Relaxed structures from a DFT study of the etch step F2(g) → 2 F (each on 1 Ge) (F2 breaking its F-F bond) on bare Ge(100), with buckled dimers (p(2×2))

They can include metastable forms, forms that only their symmetry keeps from distorting, and reference structures, such as a clean host or a free molecule. Many lattices were held, and may come from another functional. Learned potentials proposed many of the starting structures, and made any amorphous part.

A slab (2 F, 56 Ge and 16 H atoms), relaxed in r2SCAN+rVV10 with the first 32 atoms held:
74
Lattice="11.3135 0 0 0 11.3135 0 0 0 25" pbc="T T F"
H 3.683 0.842 6.007
H 9.322 0.855 6
H 4.815 1.974 6.007
H 10.459 1.992 6
H 0.855 3.665 6
H 6.498 3.683 6.007
H 1.992 4.802 6
H 7.63 4.815 6.007
H 3.665 6.511 6
H 9.34 6.498 6.007
H 4.802 7.649 6
H 10.472 7.63 6.007
H 0.842 9.34 6.007
H 6.511 9.322 6
H 1.974 10.472 6.007
H 7.649 10.459 6
Ge 2.828 0 6.938
Ge 8.485 0 6.938
Ge 0 2.828 6.938
Ge 5.657 2.828 6.938
Ge 2.828 5.657 6.938
Ge 8.485 5.657 6.938
Ge 0 8.485 6.938
Ge 5.657 8.485 6.938
Ge 1.414 1.414 8.352
Ge 7.071 1.414 8.352
Ge 4.243 4.243 8.352
Ge 9.899 4.243 8.352
Ge 1.414 7.071 8.352
Ge 7.071 7.071 8.352
Ge 4.243 9.899 8.352
Ge 9.899 9.899 8.352
Ge 11.296 0.018 9.766
Ge 8.529 2.784 9.767
Ge 2.792 2.862 9.762
Ge 0.012 5.644 9.759
Ge 5.651 5.662 9.773
Ge 2.864 8.45 9.763
Ge 8.45 8.522 9.762
Ge 5.668 11.303 9.76
Ge 4.223 1.423 11.093
Ge 7.096 4.215 11.104
Ge 9.889 7.088 11.089
Ge 1.426 9.888 11.091
Ge 9.916 1.399 11.286
Ge 1.391 4.251 11.256
Ge 4.256 7.06 11.264
Ge 7.063 9.926 11.255
Ge 2.795 0.033 12.477
Ge 5.642 2.828 12.493
Ge 8.49 5.664 12.489
Ge 11.279 8.518 12.472
Ge 0.007 2.84 12.742
Ge 2.835 5.637 12.708
Ge 5.678 8.482 12.706
Ge 8.476 11.308 12.741
Ge 1.352 7.121 14.017
Ge 4.195 9.964 14.019
Ge 1.568 1.454 14.073
Ge 7.115 1.58 14.091
Ge 4.203 4.097 14.091
Ge 9.738 4.2 14.092
Ge 7.225 7.111 14.078
Ge 9.862 9.745 14.068
Ge 4.956 0.795 14.898
Ge 6.347 4.972 14.861
Ge 10.522 6.361 14.894
Ge 2.227 9.087 15.209
Ge 0.438 10.876 15.166
Ge 3.215 2.434 15.73
Ge 8.037 3.28 15.709
Ge 8.882 8.097 15.716
F 2.668 8.631 16.86
F 0.056 11.251 16.854
